Relaxed surfaces of HfNbC2 (R-3m)

Miller indices refer to the conventional cell with roughly a = 3.2 Å, c = 15.8 Å. A slab's termination, or an adsorbate's site, needn't be the most stable one. Unless it was free, the lattice is the bulk crystal's, which may come from another functional.

A (10-14) slab with H added as an adsorbate (C16HHf8Nb8), relaxed in RPBE with the first 16 atoms held:
33
Lattice="6.4766 0 0 0 6.4908 0 0 0 21.9245" pbc="T T F"
C 0 3.325 6.24
C 3.238 3.325 6.24
Hf 1.619 1.645 6.335
Hf 4.857 1.645 6.335
C 0 6.473 6.259
C 3.238 6.473 6.259
Nb 1.619 4.904 6.437
Nb 4.857 4.904 6.437
C 1.619 1.615 8.538
C 4.857 1.615 8.538
C 1.619 4.91 8.508
C 4.857 4.91 8.508
Nb 0 0.049 8.615
Nb 3.238 0.049 8.615
Hf 0 3.236 8.603
Hf 3.238 3.236 8.603
Nb 1.619 1.588 10.796
Nb 4.857 1.603 10.8
Hf 1.619 4.894 10.824
Hf 4.857 4.904 10.808
C 0.004 0.021 10.878
C 3.234 0.021 10.878
C 0.002 3.23 10.907
C 3.236 3.23 10.907
Nb 3.28 3.191 12.96
Nb 6.435 3.191 12.96
Hf 3.259 0.023 13.062
Hf 6.456 0.023 13.062
C 1.619 1.652 13.172
C 4.857 1.653 13.179
C 1.619 4.815 13.25
C 4.857 4.792 13.185
H 1.619 4.941 14.371
